Relaxed structures: amorphous Ta56Nb30Bi14 oxide

A learned potential made each cell by melting and quenching, and DFT then relaxed it at 0 K.

A cell of the glass, with its volume free (Bi4Nb9O71Ta17), relaxed in r2SCAN+rVV10:
101
Lattice="11.5581 0 0 0 11.5581 0 0 0 11.5581" pbc="T T T"
O 8.06 6.24 0.091
Ta 1.171 2.437 0.247
O 1.777 9.514 0.201
O 3.031 1.888 0.423
O 1.192 6.623 0.728
O 10.697 2.119 0.831
O 4.518 4.006 0.801
Ta 6.8 1.19 0.92
O 1.056 4.001 1.269
O 10.433 10.168 1.264
Nb 0.713 10.643 1.297
O 8.059 2.686 1.406
O 9.944 4.819 1.455
O 1.119 0.836 1.606
O 5.913 7.041 1.552
Ta 0.116 5.618 1.982
O 5.429 1.815 2.086
Ta 9.773 2.97 2.145
O 10.735 7.333 2.158
Bi 7.838 6.382 2.276
O 7.496 0.164 2.511
Ta 4.537 3.45 2.604
O 8.385 8.426 2.64
O 3.359 8.383 2.742
Ta 10.115 9.037 2.847
O 3.963 5.308 2.897
Ta 4.648 7.028 2.912
O 0.75 9.782 2.928
O 2.813 2.824 3.168
O 6.423 4.12 3.311
O 11.023 3.836 3.432
O 9.453 1.706 3.599
O 0.906 5.931 3.681
O 9.491 10.481 4.03
Ta 8.309 0.355 4.172
O 6.008 7.083 4.242
Bi 1.833 8.183 4.271
O 4.669 3.043 4.726
O 9.909 6.012 4.66
O 10.825 8.418 4.673
O 6.755 1.468 4.885
O 3.562 6.86 4.939
Nb 2.778 2.817 5.112
Nb 6.569 3.531 5.083
Ta 11.39 4.785 5.084
O 8.442 3.755 5.321
O 1.65 4.258 5.539
O 2.353 1.16 5.696
O 7.301 10.617 5.857
Ta 5.055 6.703 6.009
O 10.878 3.205 6.136
O 5.966 5.035 6.077
Ta 10.145 7.388 6.069
O 2.474 9.298 6.103
O 8.18 7.344 6.164
O 8.822 1.003 6.297
O 11.212 5.878 6.706
O 5.728 8.337 6.659
Nb 9.199 2.821 6.839
O 4.909 0.453 6.894
Ta 6.767 0.783 6.894
Nb 7.493 9.008 6.903
O 3.547 3.022 6.997
O 6.972 2.635 7.141
O 9.481 9.081 7.149
O 0.163 8.17 7.394
Nb 3.333 1.288 7.633
O 4.02 6.434 7.618
Ta 1.651 9.405 7.725
O 1.346 2.074 8.126
O 2.139 11.293 8.157
O 9.145 3.905 8.344
O 11.498 10.44 8.259
O 7.198 0.188 8.641
O 10.154 1.516 8.637
O 7.272 9.181 8.737
Ta 0.3 0.681 8.844
Bi 1.066 4.274 8.781
Nb 10.349 8.835 8.976
O 2.594 8.572 9.075
O 9.168 7.331 9.235
O 4.03 1.565 9.317
Ta 4.111 6.271 9.494
O 5.981 6.825 9.582
O 4.475 4.476 9.694
O 2.112 6.08 9.69
O 9.544 10.198 9.93
O 0.132 8.178 10.086
Bi 9.311 2.83 10.255
O 2.228 3.356 10.332
Nb 7.594 7.408 10.339
Nb 7.633 10.754 10.28
O 11.378 3.424 10.359
O 0.624 0.713 10.641
Ta 4.202 2.876 10.807
Ta 1.895 7.754 10.924
O 8.407 0.711 11.143
O 6.01 2.25 11.06
O 3.755 7.372 11.085
O 7.58 8.999 11.256
O 6.224 11.162 11.49

A cell of the glass, with its volume free (Bi4Nb9O71Ta17), relaxed in r2SCAN+rVV10:
101
Lattice="11.2573 0 0 0 11.2573 0 0 0 11.2573" pbc="T T T"
O 2.033 4.088 0.077
O 2.648 6.723 0.116
O 7.49 6.119 0.322
O 4.532 2.563 0.403
O 6.106 10.34 0.642
O 10.055 4.611 0.703
O 10.173 8.916 0.768
Nb 2.524 2.405 0.896
O 2.347 0.485 1.214
O 7.039 2.084 1.326
O 9.054 0.654 1.372
O 5.539 4.749 1.455
O 2.606 9.185 1.537
O 4.81 7.486 1.644
O 0.854 2.505 1.802
Ta 6.473 6.543 1.911
Ta 2.888 7.363 1.926
Ta 5.504 3.071 2.147
O 7.178 8.241 2.154
Ta 9.706 4.962 2.429
O 9.858 6.842 2.46
O 3.754 2.311 2.605
O 3.062 5.485 2.594
Nb 6.025 9.891 2.568
Ta 10.581 8.591 2.658
O 0.488 10.212 2.657
O 7.808 5.264 2.846
Ta 8.38 1.472 2.913
O 9.728 2.89 2.899
O 1.1 7.564 2.884
O 4.289 10.475 2.899
Nb 2.285 10.72 2.867
O 6.96 0.072 3.151
O 7.054 2.857 3.549
O 0.022 4.754 3.467
O 9.182 9.506 3.481
Ta 0.512 2.916 3.637
O 1.921 1.169 3.846
O 5.702 6.204 3.844
O 4.97 3.924 3.953
O 3.321 7.519 3.998
O 2.175 3.706 4.07
Nb 3.403 5.418 4.44
O 6.081 9.001 4.387
O 9.225 0.73 4.458
Ta 6.917 4.583 4.651
O 11.022 8.518 4.729
O 2.229 9.791 4.686
Ta 3.502 2.279 4.789
O 5.065 1.365 4.939
Ta 1.573 7.866 4.962
O 8.81 4.128 5.087
Nb 9.833 10.251 5.214
O 1.77 5.987 5.252
O 11.083 2.399 5.359
Ta 6.037 7.481 5.433
O 7.487 6.353 5.561
O 3.578 3.881 5.96
O 4.437 6.443 6.016
O 0.174 10.757 6.142
O 2.673 1.278 6.246
O 6.5 3.806 6.238
Ta 9.5 2.877 6.307
O 8.593 9.856 6.362
Ta 2.098 10.794 6.557
Bi 6.315 0.63 6.725
O 2.116 8.244 6.793
O 8.25 1.653 6.922
O 3.895 9.981 6.866
O 10.785 7.063 7.008
O 5.765 8.142 7.224
Bi 4.961 4.561 7.606
Nb 3.927 8.217 7.682
O 10.149 3.683 7.792
O 5.042 2.057 7.941
O 1.803 10.921 8.341
O 3.547 6.429 8.642
O 6.422 10.57 8.551
O 6.79 5.664 8.703
Nb 10.831 7.03 8.722
O 0.948 5.623 9.236
O 9.129 8.096 9.271
O 4.084 8.894 9.419
O 3.816 3.893 9.49
O 9.549 5.676 9.547
O 0.3 8.64 9.482
Ta 4.486 1.917 9.776
Ta 7.78 6.665 9.808
O 4.272 0.034 10.017
Bi 10.636 3.779 9.974
Ta 2.642 5.408 10.027
Nb 5.759 9.845 10.031
O 6.361 1.567 10.135
O 6.593 8.157 10.087
O 2.487 1.704 10.314
O 8.983 2.422 10.26
Ta 10.047 9.664 10.346
O 8.39 10.676 10.29
Bi 2.099 10.593 10.433
O 11.154 11.114 10.447
Nb 7.968 1.164 11.03

A cell of the glass, with its volume free (Bi4Nb9O71Ta17), relaxed in r2SCAN+rVV10:
101
Lattice="11.299 0 0 0 11.299 0 0 0 11.299" pbc="T T T"
O 1.353 8.798 0.123
Ta 2.471 7.252 0.24
O 9.492 10.531 0.178
O 6.826 0.522 0.334
Nb 10.114 3.163 0.274
O 0.92 0.098 0.515
Ta 2.373 3.766 0.456
O 3.886 8.591 0.502
Nb 5.148 1.45 0.559
Ta 2.443 10.307 0.558
O 3.176 2.197 0.859
O 3.142 5.521 0.898
O 9.305 1.581 1.025
O 5.836 3.148 1.087
O 4.193 11.184 1.186
Ta 10.599 11.048 1.653
O 10.33 3.769 2.006
O 1.828 7.213 2.166
O 1.407 4.317 2.25
O 11.256 9.465 2.341
O 2.591 10.079 2.545
O 0.244 1.041 2.803
O 5.024 1.41 2.848
O 3.902 4.029 2.782
O 4.257 6.782 2.909
O 9.138 11.096 3.045
O 7.433 2.434 3.141
Ta 5.634 3.336 3.092
Ta 2.73 5.538 3.129
O 5.345 9.67 3.057
Ta 4 11.154 3.323
O 6.516 4.99 3.379
Nb 0.52 8.031 3.56
Nb 11.092 4.328 3.673
O 9.382 5.294 3.661
Ta 5.398 7.967 3.724
Nb 8.7 1.398 3.941
O 0.848 5.994 3.975
O 7.164 7.445 4.007
O 10.075 7.822 3.981
O 2.6 0.874 4.225
O 10.224 2.482 4.37
Ta 0.817 1.33 4.592
O 1.256 3.354 4.634
Nb 7.875 5.434 4.701
O 5.2 3.236 5.047
O 3.274 5.295 4.957
O 1.229 8.683 5.072
Bi 8.634 8.868 5.222
O 4.659 10.889 5.193
O 0.018 11.067 5.321
O 4.704 8.243 5.43
O 7.911 0.826 5.463
O 7.97 3.855 5.581
O 10.717 4.703 5.755
O 8.572 6.715 6.042
O 5.961 5.806 6.083
Ta 4.459 4.435 6.298
O 0.738 1.937 6.544
Nb 0.876 3.992 6.648
O 10.151 8.848 6.729
Nb 0.472 9.796 6.805
O 2.349 10.515 6.789
O 6.98 8.646 6.943
O 2.876 3.516 7.037
Ta 4.16 10.602 6.975
Ta 5.388 7.37 7.072
Bi 7.561 2.363 7.168
O 1.366 5.749 7.333
O 9.548 1.805 7.453
O 3.917 6.102 7.469
O 4.242 1.056 7.554
Bi 9.607 6.097 7.828
O 5.198 3.642 7.941
O 3.825 8.549 7.863
O 1.188 8.395 7.991
O 8.068 4.624 8.188
O 0.007 11.017 8.153
O 0.022 3.654 8.269
Ta 11.169 1.625 8.362
Ta 2.3 6.976 8.398
O 5.507 10.137 8.437
Ta 3.546 2.51 8.699
O 1.858 1.759 8.942
O 5.964 7.434 8.872
Nb 7.417 9.037 8.872
O 8.681 7.734 9.027
O 8.216 10.769 9.11
O 7.614 2.23 9.723
O 3.667 7.211 9.899
Ta 4.631 8.951 9.866
O 3.164 3.915 10.011
Bi 6.991 4.247 9.977
O 10.191 1.662 10.064
O 4.762 1.762 10.08
O 1.432 6.462 10.068
O 3.332 10.365 10.09
Ta 8.434 0.633 10.628
O 6.414 9.13 10.552
O 8.954 4.419 10.912
O 0.625 3.471 11.113

A cell of the glass, with its volume free (Bi5Nb9O70Ta16), relaxed in r2SCAN+rVV10:
100
Lattice="11.4461 0 0 0 11.4461 0 0 0 11.4461" pbc="T T T"
O 8.097 3.474 0.062
O 3.107 5.213 0.09
Ta 3.322 9.267 0.186
Ta 7.151 5.225 0.288
O 0.835 0.632 0.423
O 7.29 0.939 0.373
O 8.508 6.558 0.488
Bi 7.609 8.581 0.636
Ta 8.958 1.643 0.706
Ta 1.855 4.051 0.722
O 0.245 4.997 1.14
O 4.989 8.896 1.117
O 3.13 10.997 1.078
O 9.775 11.428 1.166
O 2.816 2.527 1.363
O 5.505 2.266 1.637
O 0.019 9.814 1.935
O 6.676 4.81 2.049
O 2.742 8.446 1.994
O 0.342 7.41 2.122
Ta 2.142 0.673 2.269
O 9.303 2.599 2.288
O 6.637 7.52 2.435
O 2.249 4.702 2.683
O 8.578 9.394 2.657
O 0.551 1.922 2.764
Ta 4.581 8.224 2.918
Bi 4.243 3.163 3.019
Nb 0.717 5.732 2.959
Nb 9.983 10.354 3.097
O 4.617 6.42 3.369
Ta 1.202 8.714 3.354
O 1.689 10.699 3.401
O 3.396 1.294 3.527
Nb 6.742 6.055 3.587
Ta 10.522 2.412 3.796
O 10.957 4.571 3.916
O 8.632 5.973 3.884
O 5.655 9.407 3.913
O 9.815 0.628 4.041
O 1.282 6.948 4.3
O 10.993 9.283 4.28
O 3.109 8.733 4.417
O 6.319 4.302 4.683
O 9.124 3.372 5.021
O 6.458 7.168 5.121
O 0.164 2.186 5.433
Ta 9.711 5.434 5.402
O 8.058 10.197 5.405
Ta 6.569 9.021 5.609
O 10.242 7.137 5.939
O 7.27 1.59 6.039
Ta 7.413 3.535 6.01
Nb 3.068 8.79 6.383
O 1.13 8.715 6.453
O 4.977 9.436 6.473
O 11.132 4.739 6.616
O 8.22 5.277 6.58
Bi 9.282 11.418 6.631
O 2.482 3.639 6.656
Nb 0.721 3.23 6.858
Bi 4.271 5.062 7.032
O 3.373 7.146 6.975
O 7.394 8.209 7.179
O 6.002 3.421 7.331
Ta 11.02 8.13 7.415
O 10.148 9.719 7.603
O 4.936 0.709 7.706
O 2.889 10.24 7.727
O 8.624 2.934 7.764
Nb 6.638 1.476 7.911
O 7.749 0.017 8.123
O 0.128 2.216 8.311
O 5.617 6.307 8.609
Ta 7.488 7.064 8.626
O 9.467 7.112 8.639
O 3.463 4.913 8.937
O 0.525 7.542 8.905
Nb 3.698 11.392 8.93
O 2.149 0.877 9.344
Ta 8.88 3.59 9.509
O 10.38 4.625 9.544
O 7.059 2.283 9.588
O 7.774 5.193 9.65
O 7.245 8.3 9.889
O 10.953 11.232 9.852
Nb 0.51 1.423 10.089
Nb 4.359 6 10.208
O 4.24 10.121 10.155
O 4.599 1.321 10.319
Bi 10.672 6.689 10.443
O 9.902 2.08 10.533
O 3.491 7.61 10.507
O 1.079 3.146 10.725
O 5.536 4.135 10.923
O 1.404 9.355 11.116
Ta 5.851 2.251 11.237
O 9.913 8.882 11.191
O 5.862 6.571 11.355
Ta 11.207 10.2 11.443

A cell of the glass, with its volume free (Bi4Nb9O71Ta17), relaxed in r2SCAN+rVV10:
101
Lattice="11.2466 0 0 0 11.2466 0 0 0 11.2466" pbc="T T T"
O 8.858 2.371 0.069
Bi 7.397 4.019 0.341
Nb 6.096 7.603 0.63
O 11.075 9.307 0.64
O 8.773 11.044 0.57
O 5.026 3.66 0.824
Ta 10.284 1.469 1.132
O 0.061 2.993 1.173
O 7.578 6.46 1.191
O 9.929 5.304 1.27
O 6.584 1.683 1.392
O 4.726 6.362 1.588
O 4.233 10.71 1.559
O 9.179 8.35 1.873
O 0.009 0.058 2.215
O 3.27 2.51 2.28
Ta 5.287 2.547 2.51
Nb 9.142 6.333 2.503
O 5.939 8.446 2.477
Nb 10.725 9.547 2.582
Bi 0.645 4.414 2.668
O 9.248 1.647 2.777
O 6.745 10.792 3.062
O 10.86 7.293 3.235
Nb 4.774 6.959 3.309
Ta 4.876 10.256 3.306
O 5.262 4.258 3.366
O 7.704 5.575 3.513
O 4.727 1.071 3.628
O 0.929 2.562 3.653
O 3.856 8.638 3.66
O 9.384 10.359 3.736
Ta 8.105 0.562 3.792
Ta 2.554 1.678 3.813
O 7.012 2.563 3.809
O 10.079 4.824 3.793
O 0.94 9.18 3.831
O 2.728 10.977 3.964
O 3.348 6.306 4.399
Ta 6.793 4.287 4.65
O 5.747 6.301 4.935
Nb 0.476 7.407 5.011
O 3.213 2.661 5.233
O 0.79 5.584 5.245
O 5.218 10.307 5.247
Nb 1.529 10.359 5.425
O 7.897 0.722 5.656
O 1.112 0.849 5.709
O 8.353 4.251 5.75
O 10.028 6.988 5.728
Ta 10.183 4.855 5.872
O 5.678 3.471 6.065
Ta 4.193 6.46 6.205
O 0.336 9.039 6.185
O 11.064 3.285 6.29
O 2.3 7.44 6.413
O 2.819 10.003 6.709
O 3.35 4.856 6.773
Nb 4.163 2.769 6.873
O 4.67 8.241 6.927
O 9.052 9.583 6.907
Ta 4.929 10.277 7.077
O 10.104 0.903 7.233
O 4.49 0.97 7.219
Ta 8.449 11.223 7.347
O 5.723 5.798 7.358
Nb 0.407 1.935 7.595
O 9.853 5.389 7.711
O 6.625 10.445 7.692
O 2.232 2.928 7.829
Bi 10.001 7.949 7.942
Ta 2.785 8.352 8.095
O 7.873 7.532 8.282
O 1.112 0.273 8.523
O 4.586 3.606 8.641
Ta 2.62 4.77 8.677
Ta 6.904 6.071 8.74
O 3.379 6.632 8.681
O 0.953 5.456 8.828
O 3.967 9.759 8.887
O 10.964 2.818 8.993
O 1.204 8.692 8.962
O 8.178 0.677 9.14
O 7.966 4.685 9.547
O 10.004 9.746 9.551
Bi 10.325 4.788 9.749
Nb 0.616 10.484 9.977
O 6.379 2.528 10.226
O 5.913 6.404 10.267
O 9.712 7.204 10.327
Ta 4.431 2.881 10.447
O 2.877 4.103 10.425
O 3.759 1.195 10.535
O 5.953 11.016 10.596
O 11.17 0.701 10.864
Ta 7.462 0.841 10.871
O 2.21 10.253 10.934
Ta 4.123 10.429 10.925
O 7.368 8.771 11.061
Ta 9.286 8.799 11.129
O 4.612 8.624 11.213

A cell of the glass, with its volume free (Bi4Nb9O71Ta17), relaxed in r2SCAN+rVV10:
101
Lattice="11.2793 0 0 0 11.2793 0 0 0 11.2793" pbc="T T T"
Nb 3.778 4.364 0.125
O 5.088 0.49 0.158
O 5.286 5.603 0.177
O 0.506 0.676 0.378
O 9.988 4.978 0.462
O 9.76 9.757 0.504
O 3.077 2.652 0.632
O 1.193 9.418 0.624
O 6.31 7.682 0.81
Ta 9.735 0.377 0.971
O 0.992 3.861 1.074
Ta 1.743 7.717 1.079
O 5.447 3.196 1.155
O 10.136 2.333 1.447
O 3.113 5.668 1.379
O 8.045 0.681 1.612
Nb 4.526 1.426 1.583
Nb 1.311 2.019 1.559
O 7.597 5.037 1.562
Ta 4.743 7.082 1.601
Ta 9.295 4.008 1.936
O 2.808 0.791 2.075
O 3.156 8.141 2.321
O 0.593 6.92 2.353
O 10.401 10.893 2.632
Ta 6.177 4.074 2.775
O 5.281 5.699 2.823
O 5.715 0.649 2.864
O 7.874 2.915 2.887
O 0.8 1.908 3.297
O 4.504 2.944 3.33
O 10.279 4.736 3.297
O 5.329 8.134 3.26
Nb 7.479 0.86 3.514
O 8.028 10.459 3.759
Ta 0.845 5.959 4.036
O 1.449 4.269 4.301
Nb 3.9 8.153 4.426
O 2.379 6.948 4.502
Ta 9.995 10.615 4.47
O 9.342 1.13 4.622
O 6.326 3.974 4.681
O 3.312 9.864 4.721
O 0.618 10.517 4.801
Bi 11.073 2.922 4.952
O 9.379 8.823 5.065
Ta 4.883 2.746 5.195
O 6.484 1.35 5.252
O 3.758 1.179 5.366
Ta 2.219 0.054 5.548
O 11.117 6.344 5.536
O 4.682 7.497 6.003
O 3.811 3.973 6.072
O 1.097 1.627 6.185
O 7.068 10.182 6.277
Nb 8.436 8.833 6.711
O 9.972 10.63 6.683
O 7.157 7.514 6.906
O 8.997 5.021 6.973
Ta 6.362 0.459 7.071
O 0.395 4.113 7.131
O 2.249 10.58 7.161
O 5.468 2.389 7.295
Ta 10.613 5.814 7.405
Bi 0.567 8.939 7.448
O 6.006 4.97 7.53
O 9.883 7.663 7.549
Ta 5.465 6.822 7.674
O 10.101 2.057 7.756
O 7.854 0.96 7.996
Nb 4.184 3.739 8.028
O 1.254 6.778 7.978
Ta 0.771 2.47 8.085
Bi 7.725 3.73 8.091
O 2.693 2.639 8.241
O 3.778 5.712 8.161
O 5.217 10.988 8.308
Ta 9.744 0.273 8.417
O 8.436 9.769 8.463
O 4.124 8.032 8.565
O 0.497 0.638 8.881
O 10.586 5.413 9.241
O 10.746 9.813 9.23
Nb 2.644 7.007 9.285
O 1.779 8.871 9.332
O 6.353 6.945 9.394
O 0.478 3.215 9.805
O 4.755 3.687 9.804
O 7.719 4.653 10.004
O 2.447 5.035 10.145
Bi 4.849 10.008 10.158
O 2.86 11.125 10.177
O 9.314 0.499 10.294
Nb 8.719 9.204 10.344
Ta 1.174 10.548 10.29
O 8.667 7.352 10.691
O 7.107 9.831 10.729
Ta 0.343 4.87 10.776
O 0.957 6.759 10.844
Ta 7.163 6.176 10.94
O 3.404 7.637 11.137
